Relaxed structures from a DFT study of SiH adsorbed on Si-terminated PtSi(011) (axes b < a < c)

They can include metastable forms and reference structures, such as a clean host or a free molecule. Learned potentials proposed many of the starting structures, and made any amorphous part.

A slab (HPt48Si49), relaxed in rev-vdW-DF2 with the first 48 atoms held:
98
Lattice="13.2958 0 0 -5.9615 11.8844 0 0 0 25" pbc="T T F"
Si 6.135 1.099 6
Si 12.101 1.52 6
Si 1.321 4.07 6
Si 7.286 4.491 6
Si -3.494 7.041 6
Si 2.472 7.462 6
Si 4.988 10.012 6
Si -2.342 10.433 6
Pt 3.877 0.831 6.859
Pt 8.06 2.352 6.859
Pt -0.938 3.802 6.859
Pt 3.245 5.323 6.859
Pt 7.544 6.773 6.859
Pt -1.569 8.294 6.859
Pt 2.729 9.744 6.859
Pt 6.912 11.265 6.859
Pt 10.164 0.376 7.21
Pt 1.167 1.826 7.21
Pt 5.35 3.347 7.21
Pt 9.648 4.797 7.21
Pt 0.535 6.318 7.21
Pt 4.834 7.768 7.21
Pt -4.279 9.289 7.21
Pt 0.019 10.739 7.21
Si 7.906 0.108 8.069
Si 10.422 2.658 8.069
Si 3.091 3.079 8.069
Si 5.607 5.629 8.069
Si -1.723 6.051 8.069
Si 0.793 8.601 8.069
Si 6.758 9.022 8.069
Si -4.021 11.572 8.069
Si 4.608 0.151 9.099
Si 7.124 2.701 9.099
Si -0.206 3.122 9.099
Si 2.31 5.672 9.099
Si 8.275 6.093 9.099
Si -2.505 8.643 9.099
Si 3.461 9.065 9.099
Si 5.977 11.615 9.099
Pt 0.567 0.984 9.958
Pt 4.866 2.433 9.958
Pt 9.049 3.955 9.958
Pt 0.051 5.405 9.958
Pt 4.234 6.926 9.958
Pt 8.533 8.376 9.958
Pt -0.58 9.897 9.958
Pt 3.719 11.347 9.958
Pt 6.957 0.475 10.263
Pt 11.166 1.957 10.265
Pt 2.145 3.44 10.253
Pt 6.362 4.934 10.257
Pt -2.695 6.42 10.273
Pt 1.539 7.902 10.292
Pt 5.806 9.393 10.268
Pt -3.268 10.882 10.266
Si -1.935 4.27 11.043
Si 2.858 1.297 11.113
Si 8.935 1.637 11.147
Si 4.133 4.61 11.123
Si 6.499 7.245 11.107
Si -0.693 7.586 11.126
Si 1.699 10.217 11.128
Si 7.797 10.554 11.125
Si -0.424 1.193 12.261
Si 5.562 1.668 12.299
Si 8.046 4.212 12.299
Si 0.744 4.605 12.27
Si 3.213 7.169 12.303
Si 9.184 7.643 12.253
Si -1.549 10.166 12.301
Si 4.37 10.563 12.295
Pt 1.56 2.417 13.018
Pt 10.004 5.493 12.97
Pt 5.197 8.386 13.04
Pt -3.889 9.914 13.049
Pt 10.529 0.956 13.084
Pt -1.22 3.372 13.086
Pt 5.733 3.963 13.063
Pt 0.89 6.882 13.137
Pt 0.43 11.392 13.051
Pt 3.597 0.434 13.199
Pt 3.033 4.873 13.207
Pt 7.221 6.397 13.185
Pt -1.773 7.891 13.206
Pt 2.413 9.332 13.211
Pt 6.692 10.82 13.213
Pt 7.882 1.962 13.281
Si -1.028 5.636 14.128
Si 1.309 0.183 14.159
Si 3.818 2.718 14.167
Si 9.883 3.147 14.19
Si 4.958 6.133 14.174
Si 7.482 8.673 14.162
Si 0.146 9.114 14.19
Si 2.67 11.621 14.187
Si 10.379 5.096 15.408
H 9.581 5.943 16.369

A slab (HPt48Si49), relaxed in rev-vdW-DF2 with the first 48 atoms held:
98
Lattice="13.2958 0 0 -5.9615 11.8844 0 0 0 25" pbc="T T F"
Si 6.135 1.099 6
Si 12.101 1.52 6
Si 1.321 4.07 6
Si 7.286 4.491 6
Si -3.494 7.041 6
Si 2.472 7.462 6
Si 4.988 10.012 6
Si -2.342 10.433 6
Pt 3.877 0.831 6.859
Pt 8.06 2.352 6.859
Pt -0.938 3.802 6.859
Pt 3.245 5.323 6.859
Pt 7.544 6.773 6.859
Pt -1.569 8.294 6.859
Pt 2.729 9.744 6.859
Pt 6.912 11.265 6.859
Pt 10.164 0.376 7.21
Pt 1.167 1.826 7.21
Pt 5.35 3.347 7.21
Pt 9.648 4.797 7.21
Pt 0.535 6.318 7.21
Pt 4.834 7.768 7.21
Pt -4.279 9.289 7.21
Pt 0.019 10.739 7.21
Si 7.906 0.108 8.069
Si 10.422 2.658 8.069
Si 3.091 3.079 8.069
Si 5.607 5.629 8.069
Si -1.723 6.051 8.069
Si 0.793 8.601 8.069
Si 6.758 9.022 8.069
Si -4.021 11.572 8.069
Si 4.608 0.151 9.099
Si 7.124 2.701 9.099
Si -0.206 3.122 9.099
Si 2.31 5.672 9.099
Si 8.275 6.093 9.099
Si -2.505 8.643 9.099
Si 3.461 9.065 9.099
Si 5.977 11.615 9.099
Pt 0.567 0.984 9.958
Pt 4.866 2.433 9.958
Pt 9.049 3.955 9.958
Pt 0.051 5.405 9.958
Pt 4.234 6.926 9.958
Pt 8.533 8.376 9.958
Pt -0.58 9.897 9.958
Pt 3.719 11.347 9.958
Pt 6.947 0.478 10.284
Pt 11.168 1.976 10.256
Pt 2.144 3.439 10.276
Pt 6.364 4.935 10.252
Pt -2.672 6.415 10.265
Pt 1.549 7.916 10.26
Pt 5.822 9.388 10.284
Pt -3.273 10.886 10.262
Si 2.864 1.295 11.121
Si 8.908 1.686 11.114
Si -1.961 4.272 11.127
Si 4.142 4.601 11.126
Si 6.535 7.232 11.122
Si -0.679 7.581 11.121
Si 1.678 10.216 11.116
Si 7.791 10.562 11.213
Si 4.426 10.515 12.199
Si -0.361 1.221 12.262
Si 5.589 1.631 12.294
Si 8.073 4.183 12.315
Si 0.752 4.612 12.3
Si 3.249 7.143 12.282
Si 9.225 7.589 12.281
Si -1.54 10.136 12.298
Pt 10.64 1.017 12.912
Pt 5.759 3.946 13.035
Pt 10.052 5.398 13.041
Pt 0.936 6.929 13.025
Pt 5.226 8.333 13.012
Pt -3.887 9.904 13.038
Pt 1.582 2.408 13.071
Pt 0.425 11.316 13.125
Pt 3.638 0.433 13.2
Pt -1.191 3.422 13.207
Pt 3.047 4.85 13.211
Pt 7.28 6.379 13.211
Pt -1.772 7.845 13.204
Pt 2.456 9.34 13.171
Pt 7.894 1.877 13.263
Pt 6.668 10.779 13.496
Si 1.366 0.176 14.172
Si 3.88 2.722 14.203
Si 9.821 3.143 14.172
Si -0.967 5.705 14.182
Si 4.987 6.109 14.152
Si 7.583 8.63 14.249
Si 0.175 9.059 14.179
Si 2.754 11.6 14.164
Si 4.995 11.656 15.004
H 11.243 0.588 16.235

A slab (HPt48Si49), relaxed in rev-vdW-DF2 with the first 48 atoms held:
98
Lattice="13.2958 0 0 -5.9615 11.8844 0 0 0 25" pbc="T T F"
Si 6.135 1.099 6
Si 12.101 1.52 6
Si 1.321 4.07 6
Si 7.286 4.491 6
Si -3.494 7.041 6
Si 2.472 7.462 6
Si 4.988 10.012 6
Si -2.342 10.433 6
Pt 3.877 0.831 6.859
Pt 8.06 2.352 6.859
Pt -0.938 3.802 6.859
Pt 3.245 5.323 6.859
Pt 7.544 6.773 6.859
Pt -1.569 8.294 6.859
Pt 2.729 9.744 6.859
Pt 6.912 11.265 6.859
Pt 10.164 0.376 7.21
Pt 1.167 1.826 7.21
Pt 5.35 3.347 7.21
Pt 9.648 4.797 7.21
Pt 0.535 6.318 7.21
Pt 4.834 7.768 7.21
Pt -4.279 9.289 7.21
Pt 0.019 10.739 7.21
Si 7.906 0.108 8.069
Si 10.422 2.658 8.069
Si 3.091 3.079 8.069
Si 5.607 5.629 8.069
Si -1.723 6.051 8.069
Si 0.793 8.601 8.069
Si 6.758 9.022 8.069
Si -4.021 11.572 8.069
Si 4.608 0.151 9.099
Si 7.124 2.701 9.099
Si -0.206 3.122 9.099
Si 2.31 5.672 9.099
Si 8.275 6.093 9.099
Si -2.505 8.643 9.099
Si 3.461 9.065 9.099
Si 5.977 11.615 9.099
Pt 0.567 0.984 9.958
Pt 4.866 2.433 9.958
Pt 9.049 3.955 9.958
Pt 0.051 5.405 9.958
Pt 4.234 6.926 9.958
Pt 8.533 8.376 9.958
Pt -0.58 9.897 9.958
Pt 3.719 11.347 9.958
Pt -2.683 6.44 10.243
Pt 6.952 0.47 10.26
Pt 11.165 1.972 10.276
Pt 2.141 3.443 10.258
Pt 6.357 4.934 10.258
Pt 1.543 7.899 10.291
Pt 5.805 9.388 10.266
Pt -3.266 10.88 10.267
Si 2.855 1.298 11.113
Si -1.943 4.287 11.058
Si 4.126 4.61 11.124
Si 6.502 7.242 11.114
Si -0.685 7.587 11.13
Si 1.693 10.211 11.131
Si 7.799 10.546 11.12
Si 8.924 1.637 11.153
Si -0.429 1.167 12.257
Si 5.556 1.657 12.301
Si 8.019 4.198 12.288
Si 0.702 4.592 12.29
Si 3.19 7.158 12.301
Si 9.19 7.6 12.27
Si -1.563 10.146 12.287
Si 4.353 10.537 12.294
Pt 10.024 5.401 12.919
Pt 1.56 2.397 13.015
Pt 5.188 8.363 13.037
Pt -3.9 9.89 13.049
Pt 0.408 11.369 13.049
Pt 10.501 0.939 13.066
Pt -1.22 3.298 13.106
Pt 5.713 3.958 13.062
Pt 3.59 0.42 13.194
Pt 3.008 4.868 13.204
Pt 7.231 6.378 13.191
Pt 0.859 6.856 13.152
Pt -1.785 7.879 13.212
Pt 2.389 9.307 13.215
Pt 6.677 10.795 13.196
Pt 7.862 1.945 13.298
Si 1.299 0.153 14.149
Si 3.804 2.711 14.162
Si 9.824 3.226 14.155
Si -1.121 5.681 14.157
Si 4.946 6.122 14.162
Si 7.476 8.655 14.165
Si 0.129 9.112 14.199
Si 2.662 11.609 14.168
Si -1.73 3.902 15.556
H -0.942 3.137 16.588

A slab (HPt48Si49), relaxed in rev-vdW-DF2 with the first 48 atoms held:
98
Lattice="13.2958 0 0 -5.9615 11.8844 0 0 0 25" pbc="T T F"
Si 6.135 1.099 6
Si 12.101 1.52 6
Si 1.321 4.07 6
Si 7.286 4.491 6
Si -3.494 7.041 6
Si 2.472 7.462 6
Si 4.988 10.012 6
Si -2.342 10.433 6
Pt 3.877 0.831 6.859
Pt 8.06 2.352 6.859
Pt -0.938 3.802 6.859
Pt 3.245 5.323 6.859
Pt 7.544 6.773 6.859
Pt -1.569 8.294 6.859
Pt 2.729 9.744 6.859
Pt 6.912 11.265 6.859
Pt 10.164 0.376 7.21
Pt 1.167 1.826 7.21
Pt 5.35 3.347 7.21
Pt 9.648 4.797 7.21
Pt 0.535 6.318 7.21
Pt 4.834 7.768 7.21
Pt -4.279 9.289 7.21
Pt 0.019 10.739 7.21
Si 7.906 0.108 8.069
Si 10.422 2.658 8.069
Si 3.091 3.079 8.069
Si 5.607 5.629 8.069
Si -1.723 6.051 8.069
Si 0.793 8.601 8.069
Si 6.758 9.022 8.069
Si -4.021 11.572 8.069
Si 4.608 0.151 9.099
Si 7.124 2.701 9.099
Si -0.206 3.122 9.099
Si 2.31 5.672 9.099
Si 8.275 6.093 9.099
Si -2.505 8.643 9.099
Si 3.461 9.065 9.099
Si 5.977 11.615 9.099
Pt 0.567 0.984 9.958
Pt 4.866 2.433 9.958
Pt 9.049 3.955 9.958
Pt 0.051 5.405 9.958
Pt 4.234 6.926 9.958
Pt 8.533 8.376 9.958
Pt -0.58 9.897 9.958
Pt 3.719 11.347 9.958
Pt 11.171 1.964 10.246
Pt 1.544 7.917 10.245
Pt 6.956 0.478 10.261
Pt 2.147 3.428 10.315
Pt 6.348 4.945 10.261
Pt -2.674 6.426 10.298
Pt 5.816 9.384 10.275
Pt -3.263 10.877 10.255
Si 2.879 1.288 11.127
Si 8.945 1.64 11.121
Si -1.993 4.267 11.121
Si 6.535 7.235 11.126
Si -0.685 7.601 11.133
Si 1.709 10.215 11.12
Si 7.817 10.538 11.135
Si 4.119 4.61 11.225
Si 0.758 4.617 12.125
Si -0.388 1.186 12.283
Si 5.551 1.657 12.289
Si 8.102 4.202 12.309
Si 3.299 7.132 12.299
Si 9.282 7.556 12.311
Si -1.547 10.134 12.315
Si 4.43 10.534 12.295
Pt 10.572 0.961 13.005
Pt 5.741 3.971 13.043
Pt 0.983 6.919 12.966
Pt -3.847 9.871 13.035
Pt 0.43 11.351 13.036
Pt 10.103 5.364 13.135
Pt 5.264 8.344 13.059
Pt 3.587 0.458 13.218
Pt 7.866 1.906 13.21
Pt 1.518 2.471 13.167
Pt -1.194 3.366 13.166
Pt 7.315 6.367 13.204
Pt 2.48 9.332 13.184
Pt 6.733 10.786 13.224
Pt -1.694 7.828 13.278
Pt 3 4.872 13.482
Si 0.223 9.1 14.146
Si 1.324 0.15 14.175
Si 9.834 3.105 14.158
Si -0.83 5.649 14.172
Si 5.021 6.121 14.183
Si 7.55 8.652 14.209
Si 2.708 11.628 14.172
Si 3.995 2.679 14.336
Si 1.028 4.248 14.89
H 1.108 3.783 16.317

A slab (HPt48Si49), relaxed in rev-vdW-DF2 with the first 48 atoms held:
98
Lattice="13.2958 0 0 -5.9615 11.8844 0 0 0 25" pbc="T T F"
Si 6.135 1.099 6
Si 12.101 1.52 6
Si 1.321 4.07 6
Si 7.286 4.491 6
Si -3.494 7.041 6
Si 2.472 7.462 6
Si 4.988 10.012 6
Si -2.342 10.433 6
Pt 3.877 0.831 6.859
Pt 8.06 2.352 6.859
Pt -0.938 3.802 6.859
Pt 3.245 5.323 6.859
Pt 7.544 6.773 6.859
Pt -1.569 8.294 6.859
Pt 2.729 9.744 6.859
Pt 6.912 11.265 6.859
Pt 10.164 0.376 7.21
Pt 1.167 1.826 7.21
Pt 5.35 3.347 7.21
Pt 9.648 4.797 7.21
Pt 0.535 6.318 7.21
Pt 4.834 7.768 7.21
Pt -4.279 9.289 7.21
Pt 0.019 10.739 7.21
Si 7.906 0.108 8.069
Si 10.422 2.658 8.069
Si 3.091 3.079 8.069
Si 5.607 5.629 8.069
Si -1.723 6.051 8.069
Si 0.793 8.601 8.069
Si 6.758 9.022 8.069
Si -4.021 11.572 8.069
Si 4.608 0.151 9.099
Si 7.124 2.701 9.099
Si -0.206 3.122 9.099
Si 2.31 5.672 9.099
Si 8.275 6.093 9.099
Si -2.505 8.643 9.099
Si 3.461 9.065 9.099
Si 5.977 11.615 9.099
Pt 0.567 0.984 9.958
Pt 4.866 2.433 9.958
Pt 9.049 3.955 9.958
Pt 0.051 5.405 9.958
Pt 4.234 6.926 9.958
Pt 8.533 8.376 9.958
Pt -0.58 9.897 9.958
Pt 3.719 11.347 9.958
Pt 6.953 0.473 10.258
Pt 11.176 1.978 10.269
Pt 2.143 3.425 10.339
Pt 6.356 4.939 10.262
Pt -2.682 6.439 10.289
Pt 1.542 7.914 10.253
Pt 5.815 9.386 10.267
Pt -3.262 10.869 10.257
Si 2.873 1.28 11.103
Si 8.941 1.637 11.123
Si -1.993 4.296 11.1
Si 6.527 7.236 11.122
Si -0.687 7.598 11.133
Si 1.704 10.213 11.12
Si 7.813 10.538 11.124
Si 4.137 4.601 11.168
Si 0.741 4.619 12.178
Si -0.375 1.181 12.285
Si 5.546 1.651 12.29
Si 8.1 4.197 12.308
Si 3.266 7.164 12.291
Si 9.259 7.558 12.298
Si -1.558 10.143 12.302
Si 4.405 10.518 12.286
Pt 10.537 0.908 13.018
Pt 5.744 3.96 13.049
Pt 0.928 6.912 13.01
Pt 5.262 8.356 13.045
Pt -3.866 9.867 13.046
Pt 0.418 11.354 13.032
Pt -1.271 3.268 13.14
Pt 10.101 5.381 13.124
Pt 3.555 0.447 13.195
Pt 7.863 1.906 13.212
Pt 7.301 6.359 13.193
Pt 2.442 9.314 13.189
Pt 6.731 10.794 13.211
Pt 1.526 2.532 13.332
Pt 3.034 4.909 13.272
Pt -1.732 7.864 13.262
Si 1.32 0.121 14.203
Si 3.91 2.689 14.249
Si 9.796 3.121 14.191
Si -0.896 5.675 14.161
Si 5.012 6.119 14.162
Si 7.527 8.64 14.201
Si 0.19 9.109 14.173
Si 2.688 11.612 14.159
Si 0.282 3.771 14.994
H 0.131 3.238 16.39
